Relaxed structures from a DFT study of these cases:
- bis(acetylacetonato)dicarbonylruthenium adsorbed on a full inhibitor layer of bis(dimethylamino)dimethylsilane (bound by SiMe2(NMe2)2 + H* → SiC4H12N* + C2H7N; 2.1 per nm²) on amorphous SiO2 with 4.1 OH per nm²
- the reaction [C4H12NSi]* + Ru(acac)2(CO)2 → [C4H12NSi]Ru(acac)2(CO)* + CO (Ru(acac)2(CO)2 = bis(acetylacetonato)dicarbonylruthenium) at a full inhibitor layer of bis(dimethylamino)dimethylsilane (bound by SiMe2(NMe2)2 + H* → SiC4H12N* + C2H7N; 2.1 per nm²) on amorphous SiO2 with 4.1 OH per nm²
- the reaction Ru(acac)2(CO)2 → Ru(acac)2(CO)* + CO (Ru(acac)2(CO)2 = bis(acetylacetonato)dicarbonylruthenium) at a full inhibitor layer of bis(dimethylamino)dimethylsilane (bound by SiMe2(NMe2)2 + H* → SiC4H12N* + C2H7N; 2.1 per nm²) on amorphous SiO2 with 4.1 OH per nm²
- the reaction O-H* + Ru(acac)2(CO)2 → O-Ru(acac)(CO)2* + Hacac (Ru(acac)2(CO)2 = bis(acetylacetonato)dicarbonylruthenium) at a full inhibitor layer of bis(dimethylamino)dimethylsilane (bound by SiMe2(NMe2)2 + H* → SiC4H12N* + C2H7N; 2.1 per nm²) on amorphous SiO2 with 4.1 OH per nm²
- bis(acetylacetonato)dicarbonylruthenium adsorbed on a full inhibitor layer of bis(dimethylamino)dimethylsilane (bound by SiMe2(NMe2)2 + H* → SiC4H12N* + C2H7N; 2.1 per nm²), less one molecule per cell, on amorphous SiO2 with 4.1 OH per nm²
- the reaction O-H* + Ru(acac)2(CO)2 → O-Ru(acac)(CO)2* + Hacac (Ru(acac)2(CO)2 = bis(acetylacetonato)dicarbonylruthenium) at a full inhibitor layer of bis(dimethylamino)dimethylsilane (bound by SiMe2(NMe2)2 + H* → SiC4H12N* + C2H7N; 2.1 per nm²), less one molecule per cell, on amorphous SiO2 with 4.1 OH per nm²
- the reaction [C4H12NSi]* + Ru(acac)2(CO)2 → [C4H12NSi]Ru(acac)2(CO)* + CO (Ru(acac)2(CO)2 = bis(acetylacetonato)dicarbonylruthenium) at a full inhibitor layer of bis(dimethylamino)dimethylsilane (bound by SiMe2(NMe2)2 + H* → SiC4H12N* + C2H7N; 2.1 per nm²), less one molecule per cell, on amorphous SiO2 with 4.1 OH per nm²
- the reaction Ru(acac)2(CO)2 → Ru(acac)2(CO)* + CO (Ru(acac)2(CO)2 = bis(acetylacetonato)dicarbonylruthenium) at a full inhibitor layer of bis(dimethylamino)dimethylsilane (bound by SiMe2(NMe2)2 + H* → SiC4H12N* + C2H7N; 2.1 per nm²), less one molecule per cell, on amorphous SiO2 with 4.1 OH per nm²

They can include metastable forms and reference structures, such as a clean host or a free molecule. Learned potentials proposed many of the starting structures, and made any amorphous part.

A slab (C24H59N3O66RuSi32), relaxed in r2SCAN+rVV10 with the first 34 atoms held:
185
Lattice="12.0481 0 0 -0.1842 12.0409 0 0 0 32.5" pbc="T T F"
H 6.495 8.504 6
H 1.397 2.37 6.221
H 5.891 4.253 6.189
H 11.44 11.547 6.236
O 0.269 11.591 6.618
O 0.771 2.226 6.933
O 8.161 3.645 7.092
H 10.633 4.226 7.212
Si 6.606 3.958 7.436
Si 6.571 8.685 7.449
Si 0.771 0.764 7.654
O 7.192 10.182 7.744
H 2.94 4.14 7.884
Si 9.444 3.98 8.027
O 5.941 2.668 8.148
O 7.549 7.546 8.092
O 5.076 8.57 8.086
O 2.237 0.405 8.21
O 6.488 5.182 8.481
O 9.145 0.083 8.704
O 11.695 0.874 8.784
O 9.067 5.368 8.81
O 3.884 10.753 8.875
O 9.703 2.679 8.951
Si 7.654 6.183 8.968
Si 7.948 10.878 9.001
Si 3.326 0.06 9.347
Si 10.2 1.178 9.301
Si 4.285 9.267 9.312
O 8.806 9.659 9.647
O 2.968 8.441 9.835
O 6.863 11.426 10.101
O 5.329 9.28 10.562
O 2.308 11.819 10.685
Si 3.009 4.297 9.335
O 3.009 5.893 9.474
O 4.472 1.163 9.661
Si 5.363 2.515 9.663
O 4.378 3.743 9.991
O 1.798 3.605 10.166
O 7.309 6.464 10.518
Si 2.852 7.025 10.584
O 6.545 2.626 10.778
O 10.358 1.109 10.904
Si 9.192 9.476 11.214
O 1.417 6.796 11.309
O 10.676 10.022 11.457
O 11.742 3.274 11.596
O 4.138 7.033 11.59
Si 1.309 3.32 11.688
O 9.014 7.967 11.736
Si 7.103 11.495 11.704
O 9.049 3.17 11.803
Si 10.462 2.354 11.95
Si 4.982 8.398 11.917
O 7.976 0.861 12.019
Si 7.61 2.432 11.986
Si 7.675 7.073 11.962
Si 2.009 0.299 12.133
O 8.155 10.346 12.108
O 1.988 1.932 12.226
O 0.314 11.847 12.34
O 6.416 7.957 12.522
O 1.723 4.579 12.663
O 5.858 11.354 12.729
Si 1.179 6.119 12.771
Si 11.43 10.611 12.757
O 3.999 9.264 12.858
O 7.991 5.927 13.033
O 0.303 9.376 13.248
O 2.748 11.622 13.257
O 10.745 1.792 13.431
O 11.717 6.122 13.366
O 7.035 2.743 13.468
O 1.936 7.179 13.765
O 10.342 11.207 13.821
Si 3.369 10.285 13.946
H 5.084 4.643 14.31
Si 1.143 8.511 14.33
H 7.884 10.214 14.317
Si 5.934 11.316 14.382
Si 10.259 0.659 14.469
Si 8.512 5.786 14.563
O 8.7 0.974 14.762
Si 7.347 1.866 14.827
O 9.181 4.335 14.785
O 9.693 6.884 14.833
Si 11.271 6.56 14.891
O 2.292 9.499 14.871
O 7.125 10.353 14.893
O 4.546 10.724 14.942
O 6.16 0.778 14.962
H 4.462 3.14 15.003
H 4.398 7.15 14.965
C 4.561 4.218 15.169
H 3.553 4.649 15.21
O 0.032 7.919 15.346
H 8.712 3.8 15.456
O 7.313 6.073 15.58
H 5.478 8.321 15.726
O 11.07 0.735 15.851
H 1.598 0.849 15.9
O 11.664 5.424 15.947
C 4.88 7.424 15.907
O 7.394 2.843 16.106
H 10.276 9.559 16.136
H 6.61 3.504 16.233
H 2.654 11.703 16.342
N 5.316 4.468 16.407
Si 5.995 6.092 16.542
H 1.641 3.302 16.612
H 4.094 7.688 16.617
C 1.931 0.168 16.683
H 2.321 6.277 16.761
H 8.961 10.558 16.773
H 0.004 2.756 16.914
C 9.991 10.23 16.947
N 0.716 11.227 16.977
Si 11.112 11.705 17.099
C 0.813 3.363 17.324
H 4.519 2.792 17.389
H 9.479 4.589 17.411
Si 0.301 5.131 17.418
H 10.004 6.871 17.455
H 2.036 9.678 17.49
H 2.209 0.767 17.566
C 4.643 3.865 17.563
H 3.652 4.293 17.744
C 1.692 6.331 17.656
H 1.338 7.357 17.743
H 9.985 9.657 17.878
C 1.195 10.235 17.92
H 0.406 9.518 18.165
H 1.152 2.929 18.262
C 6.513 6.39 18.297
H 7.09 7.318 18.34
C 9.934 4.433 18.394
C 10.477 6.77 18.437
H 10.308 3.415 18.465
H 5.242 3.994 18.464
H 2.308 6.107 18.526
H 11.267 7.51 18.546
H 9.835 0.912 18.639
N 11.036 5.403 18.611
C 10.863 0.539 18.682
H 7.142 5.588 18.687
H 11.513 1.379 18.932
H 1.546 10.69 18.859
H 5.65 6.501 18.959
H 9.174 4.574 19.164
H 9.733 6.954 19.209
H 10.729 11.871 19.514
O 2.429 4.038 20.25
C 1.354 4.471 20.35
O 0.449 7.092 20.577
H 2.377 8.928 20.646
Ru 11.765 5.178 20.679
H 0.78 9.637 20.809
H 8.905 1.281 20.917
O 10.913 3.327 20.913
C 9.929 9.199 21.02
O 9.984 6.088 21.265
C 1.524 9.027 21.323
H 7.517 6.951 21.386
C 9.818 3.119 21.517
C 0.955 7.663 21.597
H 10.4 1.09 21.833
C 9.483 1.672 21.759
C 8.994 5.47 21.779
C 8.888 4.088 21.936
O 10.107 9.298 22.128
C 7.866 6.355 22.232
H 1.846 9.535 22.229
H 7.993 3.719 22.419
H 7.03 5.79 22.64
H 8.886 1.549 22.661
O 0.025 5.001 22.685
C 1.029 7.156 22.899
H 8.235 7.054 22.985
C 0.554 5.926 23.374
H 1.474 7.81 23.636
C 0.669 5.612 24.84
H 1.366 4.782 24.974
H 11.748 5.278 25.213
H 1.012 6.464 25.422

A slab (C23H59N3O65RuSi32), relaxed in r2SCAN+rVV10 with the first 34 atoms held:
183
Lattice="12.0481 0 0 -0.1842 12.0409 0 0 0 32.5" pbc="T T F"
H 6.495 8.504 6
H 1.397 2.37 6.221
H 5.891 4.253 6.189
H 11.44 11.547 6.236
O 0.269 11.591 6.618
O 0.771 2.226 6.933
O 8.161 3.645 7.092
H 10.633 4.226 7.212
Si 6.606 3.958 7.436
Si 6.571 8.685 7.449
Si 0.771 0.764 7.654
O 7.192 10.182 7.744
H 2.94 4.14 7.884
Si 9.444 3.98 8.027
O 5.941 2.668 8.148
O 7.549 7.546 8.092
O 5.076 8.57 8.086
O 2.237 0.405 8.21
O 6.488 5.182 8.481
O 9.145 0.083 8.704
O 11.695 0.874 8.784
O 9.067 5.368 8.81
O 3.884 10.753 8.875
O 9.703 2.679 8.951
Si 7.654 6.183 8.968
Si 7.948 10.878 9.001
Si 3.326 0.06 9.347
Si 10.2 1.178 9.301
Si 4.285 9.267 9.312
O 8.806 9.659 9.647
O 2.968 8.441 9.835
O 6.863 11.426 10.101
O 5.329 9.28 10.562
O 2.308 11.819 10.685
Si 3.009 4.298 9.335
O 3.008 5.893 9.475
O 4.471 1.163 9.661
Si 5.363 2.515 9.663
O 4.379 3.744 9.991
O 1.799 3.605 10.167
O 7.309 6.464 10.517
Si 2.851 7.025 10.585
O 6.545 2.625 10.778
O 10.358 1.109 10.904
Si 9.193 9.475 11.214
O 1.417 6.796 11.311
O 10.676 10.021 11.456
O 11.741 3.275 11.594
O 4.137 7.034 11.591
Si 1.309 3.321 11.688
O 9.013 7.966 11.736
Si 7.103 11.495 11.704
O 9.049 3.171 11.802
Si 10.462 2.355 11.948
Si 4.982 8.398 11.918
O 7.976 0.86 12.02
Si 7.61 2.431 11.987
Si 7.675 7.073 11.961
Si 2.009 0.299 12.133
O 8.156 10.345 12.108
O 1.987 1.933 12.226
O 0.314 11.847 12.338
O 6.415 7.958 12.522
O 1.721 4.58 12.664
O 5.858 11.353 12.729
Si 1.177 6.12 12.773
Si 11.43 10.612 12.756
O 3.998 9.264 12.859
O 7.989 5.926 13.032
O 0.304 9.377 13.247
O 2.748 11.622 13.257
O 10.745 1.794 13.429
O 11.715 6.122 13.368
O 7.037 2.742 13.469
O 1.934 7.179 13.767
O 10.342 11.208 13.819
Si 3.368 10.285 13.947
H 5.092 4.648 14.293
Si 1.142 8.512 14.331
H 7.88 10.206 14.309
Si 5.935 11.314 14.382
Si 10.262 0.66 14.468
Si 8.508 5.787 14.563
O 8.704 0.975 14.766
Si 7.349 1.865 14.828
O 9.177 4.337 14.787
O 9.688 6.887 14.832
Si 11.267 6.563 14.893
O 2.29 9.501 14.872
O 7.127 10.351 14.892
O 4.546 10.724 14.942
O 6.163 0.775 14.962
H 4.462 3.143 14.974
H 4.383 7.154 14.983
C 4.561 4.22 15.146
H 3.553 4.652 15.181
O 0.028 7.922 15.346
H 8.709 3.803 15.458
O 7.307 6.075 15.577
H 5.472 8.32 15.74
O 11.08 0.737 15.845
H 1.605 0.861 15.907
C 4.874 7.423 15.922
O 11.655 5.429 15.952
O 7.391 2.842 16.106
H 10.294 9.567 16.127
H 6.605 3.501 16.228
H 2.661 11.713 16.346
N 5.308 4.462 16.391
Si 5.99 6.083 16.541
H 1.622 3.308 16.613
H 4.095 7.685 16.641
C 1.94 0.18 16.69
H 2.316 6.265 16.781
H 8.974 10.557 16.767
H -0.013 2.76 16.919
C 10.005 10.234 16.94
N 0.725 11.24 16.99
Si 11.12 11.713 17.098
C 0.796 3.366 17.329
H 4.498 2.784 17.36
H 9.458 4.596 17.411
Si 0.285 5.134 17.427
C 4.624 3.856 17.54
H 9.967 6.872 17.475
H 2.054 9.702 17.509
H 2.222 0.779 17.571
H 3.634 4.288 17.717
C 1.677 6.333 17.667
H 1.324 7.362 17.734
H 10.004 9.654 17.867
C 1.206 10.25 17.935
H 0.422 9.527 18.173
H 1.139 2.931 18.265
C 6.508 6.354 18.3
H 5.218 3.979 18.445
C 9.913 4.436 18.394
C 10.462 6.774 18.447
H 7.077 7.285 18.363
H 10.286 3.418 18.461
H 2.281 6.122 18.548
H 11.26 7.507 18.533
H 9.824 0.932 18.605
N 11.016 5.404 18.615
C 10.848 0.553 18.672
H 7.143 5.549 18.673
H 11.498 1.389 18.931
H 1.544 10.706 18.877
H 5.646 6.443 18.965
H 9.153 4.574 19.164
H 9.738 6.965 19.237
H 10.692 11.89 19.509
O 2.416 4.041 20.249
C 1.338 4.468 20.352
O 0.405 7.083 20.586
H 2.095 9.078 20.602
Ru 11.745 5.164 20.684
H 8.905 1.26 20.889
O 10.894 3.311 20.911
H 0.484 9.671 20.962
O 9.964 6.068 21.274
H 7.485 6.917 21.377
C 1.314 9.087 21.364
C 9.796 3.1 21.512
C 0.852 7.679 21.618
C 9.461 1.651 21.745
H 10.378 1.072 21.839
C 8.972 5.449 21.781
C 8.865 4.066 21.933
C 7.84 6.332 22.229
H 1.692 9.57 22.262
H 7.97 3.694 22.413
H 8.843 1.523 22.633
H 7.01 5.769 22.648
O 0.017 4.976 22.687
C 0.945 7.165 22.917
H 8.211 7.044 22.97
C 0.52 5.912 23.381
H 1.358 7.831 23.662
C 0.621 5.606 24.85
H 0.98 4.586 24.986
H 11.67 5.66 25.292
H 1.271 6.303 25.374

A slab (C20H48N2O66RuSi31), relaxed in r2SCAN+rVV10 with the first 34 atoms held:
168
Lattice="12.0481 0 0 -0.1842 12.0409 0 0 0 32.5" pbc="T T F"
H 6.495 8.504 6
H 1.397 2.37 6.221
H 5.891 4.253 6.189
H 11.44 11.547 6.236
O 0.269 11.591 6.618
O 0.771 2.226 6.933
O 8.161 3.645 7.092
H 10.633 4.226 7.212
Si 6.606 3.958 7.436
Si 6.571 8.685 7.449
Si 0.771 0.764 7.654
O 7.192 10.182 7.744
H 2.94 4.14 7.884
Si 9.444 3.98 8.027
O 5.941 2.668 8.148
O 7.549 7.546 8.092
O 5.076 8.57 8.086
O 2.237 0.405 8.21
O 6.488 5.182 8.481
O 9.145 0.083 8.704
O 11.695 0.874 8.784
O 9.067 5.368 8.81
O 3.884 10.753 8.875
O 9.703 2.679 8.951
Si 7.654 6.183 8.968
Si 7.948 10.878 9.001
Si 3.326 0.06 9.347
Si 10.2 1.178 9.301
Si 4.285 9.267 9.312
O 8.806 9.659 9.647
O 2.968 8.441 9.835
O 6.863 11.426 10.101
O 5.329 9.28 10.562
O 2.308 11.819 10.685
Si 3.006 4.298 9.331
O 2.99 5.893 9.472
O 4.466 1.168 9.66
Si 5.357 2.52 9.661
O 4.379 3.754 9.985
O 1.804 3.59 10.158
O 7.315 6.46 10.518
Si 2.842 7.026 10.582
O 6.531 2.634 10.781
O 10.35 1.099 10.9
Si 9.169 9.49 11.232
O 1.405 6.805 11.307
O 10.631 10.059 11.545
O 11.736 3.277 11.557
O 4.131 7.032 11.582
O 9.043 3.185 11.738
Si 1.302 3.316 11.676
Si 7.087 11.513 11.705
O 9.005 7.973 11.751
Si 10.45 2.367 11.915
Si 4.981 8.391 11.915
O 7.958 0.879 12.026
Si 7.61 2.453 11.976
Si 7.68 7.058 11.965
Si 2 0.294 12.13
O 8.126 10.356 12.114
O 1.977 1.929 12.228
O 0.305 11.853 12.349
O 6.411 7.93 12.517
O 1.702 4.58 12.649
O 5.83 11.385 12.716
Si 1.165 6.12 12.765
Si 11.413 10.647 12.83
O 4.01 9.247 12.881
O 7.99 5.89 13.019
O 0.276 9.397 13.31
O 2.729 11.595 13.25
O 10.725 1.825 13.396
O 11.7 6.116 13.363
O 7.08 2.811 13.465
H 4.922 5.427 13.568
O 1.919 7.183 13.758
Si 3.367 10.275 13.956
O 10.419 11.277 13.972
Si 1.129 8.499 14.353
Si 5.925 11.375 14.369
Si 10.282 0.766 14.533
H 4.931 3.923 14.477
O 9.31 4.153 14.548
C 4.715 4.99 14.549
Si 8.558 5.599 14.508
H 7.999 10.546 14.562
H 3.646 5.111 14.74
O 8.693 0.991 14.758
Si 7.366 1.93 14.827
O 6.16 0.844 14.925
Si 11.267 6.516 14.904
O 9.664 6.736 14.894
H 5.898 8.099 14.909
O 2.286 9.491 14.894
O 7.108 10.416 14.903
O 4.546 10.759 14.931
H 10.127 4.082 15.058
H 1.777 1.281 15.152
O 0.016 7.873 15.356
H 3.522 1.19 15.517
O 7.341 5.569 15.562
C 5.487 7.683 15.829
H 9.793 9.265 15.77
O 11 1.127 15.905
C 2.532 1.35 15.937
O 11.673 5.315 15.909
Si 5.704 5.849 15.863
H 4.427 7.947 15.881
H 7.431 3.777 16.081
O 7.261 2.826 16.155
H 2.476 2.37 16.328
H 11.79 0.771 16.367
H 5.997 8.191 16.649
H 4.484 3.422 16.679
H 8.348 9.084 16.773
C 9.435 9.118 16.792
C 2.215 0.384 17.037
H 2.38 6.005 17.073
H 9.855 8.169 17.127
H 4.027 11.766 17.166
O 0.981 0.348 17.397
N 5.283 5.224 17.398
H 9.386 4.872 17.54
Si 0.031 5.406 17.541
H 0.969 3.116 17.551
C 4.694 3.918 17.624
H 1.45 7.434 17.566
C 9.958 10.229 17.642
C 3.038 11.631 17.576
C 1.606 6.37 17.755
H 8.049 11.135 17.761
H 11.312 3.083 17.94
O 11.213 10.178 17.877
H 8.757 2.197 18.021
C 0.186 3.648 18.093
H 4.876 9.861 18.07
C 9.083 11.234 18.065
H 5.368 3.264 18.19
H 3.756 4.008 18.19
H 8.685 6.343 18.212
H 3.678 8.559 18.222
C 9.482 5.602 18.348
N 10.788 6.238 18.317
C 2.841 10.505 18.394
H 6.067 6.867 18.454
C 5.634 5.884 18.64
C 3.976 9.544 18.591
C 9.63 0.389 18.689
H 7.597 1.104 18.758
C 8.615 1.48 18.834
H 1.992 6.261 18.772
O 1.766 10.177 18.987
O 10.788 0.692 19.13
H 0.427 3.6 19.158
H 6.362 5.297 19.217
Ru 0.152 11.451 19.154
H 9.296 5.076 19.296
H 4.747 6.021 19.273
H 11.912 7.715 19.307
C 10.977 7.167 19.418
H 10.167 7.905 19.431
H 4.177 9.438 19.659
H 8.76 2.002 19.78
C 1.284 0.602 20.224
H 10.974 6.663 20.396
C 11.583 10.566 20.655
O 1.844 1.362 20.876
O 11.214 10.002 21.584

A slab (C20H48N2O66RuSi31), relaxed in r2SCAN+rVV10 with the first 34 atoms held:
168
Lattice="12.0481 0 0 -0.1842 12.0409 0 0 0 32.5" pbc="T T F"
H 6.495 8.504 6
H 1.397 2.37 6.221
H 5.891 4.253 6.189
H 11.44 11.547 6.236
O 0.269 11.591 6.618
O 0.771 2.226 6.933
O 8.161 3.645 7.092
H 10.633 4.226 7.212
Si 6.606 3.958 7.436
Si 6.571 8.685 7.449
Si 0.771 0.764 7.654
O 7.192 10.182 7.744
H 2.94 4.14 7.884
Si 9.444 3.98 8.027
O 5.941 2.668 8.148
O 7.549 7.546 8.092
O 5.076 8.57 8.086
O 2.237 0.405 8.21
O 6.488 5.182 8.481
O 9.145 0.083 8.704
O 11.695 0.874 8.784
O 9.067 5.368 8.81
O 3.884 10.753 8.875
O 9.703 2.679 8.951
Si 7.654 6.183 8.968
Si 7.948 10.878 9.001
Si 3.326 0.06 9.347
Si 10.2 1.178 9.301
Si 4.285 9.267 9.312
O 8.806 9.659 9.647
O 2.968 8.441 9.835
O 6.863 11.426 10.101
O 5.329 9.28 10.562
O 2.308 11.819 10.685
Si 3.004 4.299 9.33
O 2.989 5.894 9.471
O 4.466 1.168 9.66
Si 5.356 2.521 9.66
O 4.376 3.754 9.984
O 1.801 3.592 10.156
O 7.318 6.459 10.519
Si 2.841 7.026 10.581
O 6.529 2.641 10.778
O 10.351 1.101 10.9
Si 9.17 9.492 11.233
O 1.405 6.803 11.307
O 10.632 10.062 11.547
O 11.736 3.28 11.559
O 4.131 7.031 11.581
O 9.042 3.188 11.738
Si 1.302 3.317 11.675
Si 7.087 11.514 11.705
O 9.006 7.976 11.751
Si 10.449 2.371 11.914
Si 4.981 8.39 11.915
O 7.956 0.883 12.017
Si 7.607 2.457 11.973
Si 7.683 7.06 11.966
Si 2.001 0.293 12.13
O 8.127 10.359 12.114
O 1.977 1.929 12.224
O 0.307 11.851 12.353
O 6.411 7.929 12.517
O 1.706 4.579 12.648
O 5.832 11.387 12.718
Si 1.169 6.119 12.766
Si 11.412 10.647 12.834
O 4.008 9.247 12.878
O 7.998 5.895 13.023
O 0.269 9.395 13.319
O 2.732 11.597 13.252
O 10.722 1.826 13.394
O 11.706 6.11 13.369
O 7.07 2.814 13.46
H 4.939 5.415 13.571
O 1.922 7.185 13.757
Si 3.367 10.274 13.956
O 10.417 11.282 13.973
Si 1.13 8.498 14.356
Si 5.922 11.378 14.371
Si 10.265 0.77 14.527
H 4.918 3.918 14.49
O 9.314 4.146 14.539
Si 8.566 5.595 14.51
C 4.72 4.989 14.554
H 8.002 10.573 14.593
O 8.672 0.98 14.73
H 3.652 5.129 14.738
Si 7.354 1.929 14.82
O 6.143 0.849 14.924
Si 11.279 6.506 14.913
O 9.675 6.725 14.908
H 5.899 8.092 14.909
O 2.286 9.492 14.895
O 7.107 10.424 14.912
O 4.549 10.75 14.931
H 1.698 1.37 15.047
H 10.127 4.064 15.055
H 3.441 1.408 15.415
O 0.025 7.865 15.363
O 7.349 5.559 15.563
H 9.815 9.287 15.748
C 2.442 1.512 15.834
C 5.504 7.677 15.836
O 10.944 1.138 15.915
O 11.695 5.304 15.915
Si 5.714 5.842 15.867
H 4.447 7.946 15.909
H 7.442 3.771 16.08
H 2.308 2.535 16.197
O 7.267 2.82 16.152
H 11.769 0.835 16.358
H 6.032 8.181 16.647
H 4.491 3.413 16.692
H 8.384 9.095 16.77
C 9.47 9.143 16.775
C 2.188 0.544 16.949
H 4.023 11.994 17.044
H 2.404 5.962 17.087
H 9.904 8.2 17.109
O 0.965 0.466 17.338
N 5.296 5.217 17.403
H 9.391 4.908 17.546
Si 0.043 5.414 17.547
C 3.045 11.823 17.465
C 4.708 3.912 17.634
H 1.505 7.418 17.558
C 9.99 10.265 17.615
H 11.374 3.049 17.824
H 1.074 3.171 17.817
C 1.633 6.352 17.76
H 4.886 10.012 17.781
O 11.253 10.251 17.807
H 8.059 11.112 17.801
H 8.715 2.207 18.084
C 9.098 11.238 18.075
H 5.386 3.259 18.199
C 0.162 3.668 18.153
H 3.773 4.002 18.205
H 8.7 6.382 18.224
H 3.742 8.728 18.238
C 9.499 5.642 18.349
N 10.803 6.28 18.294
C 2.89 10.676 18.264
C 4.059 9.753 18.438
H 6.089 6.86 18.453
C 5.646 5.881 18.642
C 9.631 0.399 18.696
H 7.582 1.066 18.795
H 2.011 6.244 18.781
C 8.592 1.463 18.876
O 1.832 10.305 18.862
O 10.791 0.73 19.11
Ru 0.187 11.529 19.089
H 0.171 3.654 19.246
H 6.368 5.292 19.226
H 9.33 5.119 19.303
H 4.758 6.029 19.271
H -0.111 7.769 19.254
C 11.006 7.218 19.385
H 10.192 7.953 19.404
H 4.389 9.79 19.479
H 8.73 1.961 19.836
C 1.31 0.675 20.171
H 11.02 6.724 20.368
C 11.656 10.604 20.581
O 1.863 1.424 20.841
O 11.307 10.015 21.502

A slab (C20H48N2O66RuSi31), relaxed in r2SCAN+rVV10 with the first 34 atoms held:
168
Lattice="12.0481 0 0 -0.1842 12.0409 0 0 0 32.5" pbc="T T F"
H 6.495 8.504 6
H 1.397 2.37 6.221
H 5.891 4.253 6.189
H 11.44 11.547 6.236
O 0.269 11.591 6.618
O 0.771 2.226 6.933
O 8.161 3.645 7.092
H 10.633 4.226 7.212
Si 6.606 3.958 7.436
Si 6.571 8.685 7.449
Si 0.771 0.764 7.654
O 7.192 10.182 7.744
H 2.94 4.14 7.884
Si 9.444 3.98 8.027
O 5.941 2.668 8.148
O 7.549 7.546 8.092
O 5.076 8.57 8.086
O 2.237 0.405 8.21
O 6.488 5.182 8.481
O 9.145 0.083 8.704
O 11.695 0.874 8.784
O 9.067 5.368 8.81
O 3.884 10.753 8.875
O 9.703 2.679 8.951
Si 7.654 6.183 8.968
Si 7.948 10.878 9.001
Si 3.326 0.06 9.347
Si 10.2 1.178 9.301
Si 4.285 9.267 9.312
O 8.806 9.659 9.647
O 2.968 8.441 9.835
O 6.863 11.426 10.101
O 5.329 9.28 10.562
O 2.308 11.819 10.685
Si 3.016 4.295 9.333
O 3.017 5.89 9.48
O 4.474 1.162 9.66
Si 5.369 2.512 9.667
O 4.382 3.741 9.992
O 1.798 3.603 10.152
O 7.308 6.455 10.52
Si 2.842 7.028 10.579
O 6.546 2.624 10.789
O 10.353 1.088 10.902
Si 9.185 9.467 11.215
O 1.389 6.815 11.274
O 10.675 9.997 11.44
O 11.731 3.265 11.566
O 4.113 7.046 11.602
Si 1.294 3.321 11.668
O 9.004 7.957 11.75
Si 7.099 11.494 11.705
O 9.064 3.153 11.786
Si 4.971 8.405 11.921
O 7.968 0.856 12.034
Si 10.471 2.327 11.956
Si 7.622 2.431 11.992
Si 7.667 7.062 11.965
Si 1.998 0.307 12.128
O 8.142 10.334 12.103
O 1.98 1.942 12.217
O 0.305 11.849 12.307
O 6.403 7.941 12.52
O 1.679 4.605 12.63
Si 1.141 6.146 12.733
Si 11.416 10.62 12.734
O 5.85 11.36 12.729
O 4.011 9.275 12.885
O 7.964 5.906 13.041
O 0.311 9.397 13.227
O 11.681 6.163 13.347
O 2.73 11.631 13.262
O 10.795 1.778 13.429
O 7.089 2.774 13.483
H 5.161 5.32 13.612
O 1.908 7.2 13.727
O 10.318 11.198 13.778
Si 3.369 10.309 13.96
Si 1.134 8.533 14.309
H 7.913 10.275 14.313
Si 5.947 11.343 14.382
Si 10.346 0.641 14.514
Si 8.548 5.654 14.528
H 4.982 3.898 14.624
O 9.298 4.207 14.564
C 4.824 4.977 14.594
H 3.752 5.166 14.655
O 8.778 1.012 14.767
Si 7.422 1.888 14.833
H 1.875 3.768 14.872
Si 11.251 6.587 14.883
O 9.653 6.803 14.9
H 5.746 8.1 14.906
O 2.282 9.512 14.881
O 7.138 10.37 14.879
O 4.544 10.777 14.95
O 6.228 0.796 14.963
H 10.07 4.146 15.141
O 0.008 7.942 15.326
O 7.377 5.678 15.628
O 11.226 0.588 15.82
H 0.872 2.627 15.787
C 1.592 3.443 15.876
O 11.625 5.413 15.927
Si 5.739 5.886 15.924
H 2.566 6.531 15.92
C 5.43 7.712 15.876
H 4.371 7.946 16.006
O 7.267 2.775 16.17
H 7.708 3.631 16.196
H 2.49 3.052 16.351
H 3.331 1.019 16.545
H 5.99 8.284 16.617
H 9.341 10.517 16.712
H 4.901 3.33 16.847
Si 0.908 4.893 16.787
O 9.261 9.528 16.782
C 2.156 6.264 16.893
H 8.148 7.224 17.249
H 1.733 7.164 17.338
O 9.728 3.553 17.442
O 8.922 11.994 17.442
N 5.343 5.283 17.483
H 2.997 5.938 17.508
C 3.224 0.791 17.609
C 10.326 2.581 17.588
C 8.425 9.277 17.746
Ru 10.967 0.86 17.833
O 0.931 1.225 17.834
C 4.968 3.915 17.76
H 11.842 8.332 17.835
H 3.962 0.032 17.861
C 1.824 0.311 17.871
C 8.357 7.847 18.121
C 1.467 10.991 18.135
H 3.428 1.705 18.166
H 2.361 10.387 18.196
O 11.158 10.894 18.153
H 7.008 1.319 18.316
H 3.993 3.892 18.269
H 10.746 5.823 18.284
C 0.244 10.347 18.304
C 8.013 11.633 18.265
H 5.695 3.416 18.416
N 0.319 4.503 18.366
C 7.711 10.269 18.41
H 5.483 7.135 18.461
H 9.346 7.555 18.486
C 5.368 6.077 18.691
C 0.19 8.899 18.681
H 1.914 3.225 18.816
H 7.625 7.667 18.902
C 7.475 0.641 19.039
C 11.422 5.386 19.018
H 1.165 8.505 18.959
H 6.973 9.967 19.139
H 4.426 5.96 19.247
C 1.241 3.916 19.319
H 6.18 5.774 19.369
H 11.544 8.777 19.515
H 8.178 1.24 19.62
H 11.918 6.198 19.572
H 6.721 0.222 19.701
C 10.826 1.097 19.662
H 10.812 4.825 19.738
H 1.839 4.676 19.849
H 0.693 3.342 20.075
O 10.736 1.279 20.796
